Relaxed surfaces of NdIrGe2 (Immm)

Miller indices refer to the conventional cell with roughly a = 4.4 Å, b = 9.0 Å, c = 16.2 Å. A slab's termination, or an adsorbate's site, needn't be the most stable one. Unless it was free, the lattice is the bulk crystal's, which may come from another functional.

A (001) slab (16 Ge, 8 Ir and 8 Nd atoms), relaxed in RPBE:
32
Lattice="8.8573 0 0 0 9.073 0 0 0 23.726" pbc="T T F"
Nd 0.089 2.124 8.15
Nd 0.089 6.949 8.15
Ge 2.081 0 9.04
Ge 6.852 0 8.993
Ge 7.116 4.536 9.139
Ge 1.882 4.536 9.26
Ir 2.22 2.245 10.234
Ir 6.695 2.266 10.153
Ir 2.22 6.828 10.234
Ir 6.695 6.807 10.153
Ge 4.437 3.158 10.868
Ge 4.437 5.915 10.868
Nd 4.419 0 11.004
Ge 0.041 3.116 11.121
Ge 0.041 5.957 11.121
Nd 0.037 0 11.279
Nd 6.607 4.536 12.447
Ge 6.602 1.42 12.605
Ge 6.602 7.653 12.605
Nd 2.224 4.536 12.722
Ge 2.206 1.379 12.858
Ge 2.206 7.694 12.858
Ir 4.423 2.291 13.492
Ir 4.423 6.782 13.492
Ir 8.806 2.27 13.573
Ir 8.806 6.803 13.573
Ge 4.761 0 14.466
Ge 8.384 0 14.587
Ge 4.562 4.536 14.686
Ge 8.648 4.536 14.733
Nd 6.554 2.412 15.576
Nd 6.554 6.661 15.576

A (001) slab with C added as an adsorbate (1 C, 16 Ge, 8 Ir and 8 Nd atoms), relaxed in RPBE with the first 16 atoms held:
33
Lattice="8.8573 0 0 0 9.073 0 0 0 23.726" pbc="T T F"
Nd 0.089 2.124 6.9
Nd 0.089 6.949 6.9
Ge 6.852 0 7.743
Ge 2.081 0 7.79
Ge 7.116 4.536 7.889
Ge 1.882 4.536 8.01
Ir 6.695 2.266 8.903
Ir 6.695 6.807 8.903
Ir 2.22 2.245 8.984
Ir 2.22 6.828 8.984
Ge 4.437 3.158 9.618
Ge 4.437 5.915 9.618
Nd 4.419 0 9.754
Ge 0.041 3.116 9.871
Ge 0.041 5.957 9.871
Nd 0.037 0 10.029
Nd 6.61 4.536 11.215
Ge 6.598 1.425 11.338
Ge 6.598 7.648 11.338
Nd 2.246 4.536 11.47
Ge 2.217 1.389 11.579
Ge 2.217 7.684 11.579
Ir 8.805 2.236 12.345
Ir 4.436 2.277 12.279
Ir 4.436 6.796 12.279
Ir 8.805 6.837 12.345
Ge 4.535 0 13.203
Ge 8.659 0 13.367
Ge 4.663 4.537 13.443
Ge 8.547 4.537 13.495
C 6.586 4.537 14.227
Nd 6.577 2.211 14.388
Nd 6.577 6.862 14.388

A (001) slab with C added as an adsorbate (1 C, 16 Ge, 8 Ir and 8 Nd atoms), relaxed in RPBE with the first 16 atoms held:
33
Lattice="8.8573 0 0 0 9.073 0 0 0 23.726" pbc="T T F"
Nd 0.089 2.124 6.9
Nd 0.089 6.949 6.9
Ge 6.852 0 7.743
Ge 2.081 0 7.79
Ge 7.116 4.536 7.889
Ge 1.882 4.536 8.01
Ir 6.695 2.266 8.903
Ir 6.695 6.807 8.903
Ir 2.22 2.245 8.984
Ir 2.22 6.828 8.984
Ge 4.437 3.158 9.618
Ge 4.437 5.915 9.618
Nd 4.419 0 9.754
Ge 0.041 3.116 9.871
Ge 0.041 5.957 9.871
Nd 0.037 0 10.029
Nd 6.611 4.536 11.19
Ge 6.601 1.458 11.335
Ge 6.601 7.615 11.335
Nd 2.24 4.537 11.396
Ge 2.224 1.391 11.62
Ge 2.224 7.682 11.62
Ir 4.445 2.298 12.309
Ir 4.445 6.776 12.309
Ir 8.807 2.283 12.355
Ir 8.808 6.789 12.356
Ge 4.847 0 13.293
Ge 8.358 0 13.376
Ge 4.506 4.537 13.394
Ge 8.743 4.536 13.444
C 6.578 0 14.454
Nd 6.581 2.374 14.452
Nd 6.581 6.699 14.452

A (001) slab with O added as an adsorbate (16 Ge, 8 Ir, 8 Nd and 1 O atoms), relaxed in RPBE with the first 16 atoms held:
33
Lattice="8.8573 0 0 0 9.073 0 0 0 23.726" pbc="T T F"
Nd 0.089 2.124 6.9
Nd 0.089 6.949 6.9
Ge 6.852 0 7.743
Ge 2.081 0 7.79
Ge 7.116 4.536 7.889
Ge 1.882 4.536 8.01
Ir 6.695 2.266 8.903
Ir 6.695 6.807 8.903
Ir 2.22 2.245 8.984
Ir 2.22 6.828 8.984
Ge 4.437 3.158 9.618
Ge 4.437 5.915 9.618
Nd 4.419 0 9.754
Ge 0.041 3.116 9.871
Ge 0.041 5.957 9.871
Nd 0.037 0 10.029
Nd 6.615 4.536 11.169
Ge 6.598 1.415 11.373
Nd 2.264 4.536 11.377
Ge 6.598 7.658 11.373
Ge 2.209 1.383 11.607
Ge 2.209 7.69 11.607
Ir 4.43 2.296 12.257
Ir 4.429 6.777 12.257
Ir 8.787 2.274 12.354
Ir 8.786 6.798 12.354
Ge 4.773 0 13.225
Ge 8.372 0 13.383
Ge 4.505 4.536 13.368
Ge 0.006 4.536 13.452
Nd 6.655 2.526 14.427
Nd 6.655 6.546 14.427
O 7.648 4.536 15.024

A (001) slab with O added as an adsorbate (16 Ge, 8 Ir, 8 Nd and 1 O atoms), relaxed in RPBE with the first 16 atoms held:
33
Lattice="8.8573 0 0 0 9.073 0 0 0 23.726" pbc="T T F"
Nd 0.089 2.124 6.9
Nd 0.089 6.949 6.9
Ge 6.852 0 7.743
Ge 2.081 0 7.79
Ge 7.116 4.536 7.889
Ge 1.882 4.536 8.01
Ir 6.695 2.266 8.903
Ir 6.695 6.807 8.903
Ir 2.22 2.245 8.984
Ir 2.22 6.828 8.984
Ge 4.437 3.158 9.618
Ge 4.437 5.915 9.618
Nd 4.419 0 9.754
Ge 0.041 3.116 9.871
Ge 0.041 5.957 9.871
Nd 0.037 0 10.029
Nd 6.615 4.536 11.188
Nd 2.271 4.536 11.331
Ge 6.604 1.441 11.396
Ge 6.604 7.632 11.396
Ge 2.219 1.375 11.602
Ge 2.219 7.698 11.602
Ir 4.422 2.29 12.266
Ir 8.821 2.269 12.332
Ir 4.422 6.783 12.266
Ir 8.821 6.804 12.332
Ge 4.816 0 13.221
Ge 4.498 4.536 13.275
Ge 8.834 4.536 13.299
Ge 8.375 0 13.375
Nd 6.616 2.687 14.581
Nd 6.616 6.385 14.581
O 6.713 4.536 15.731
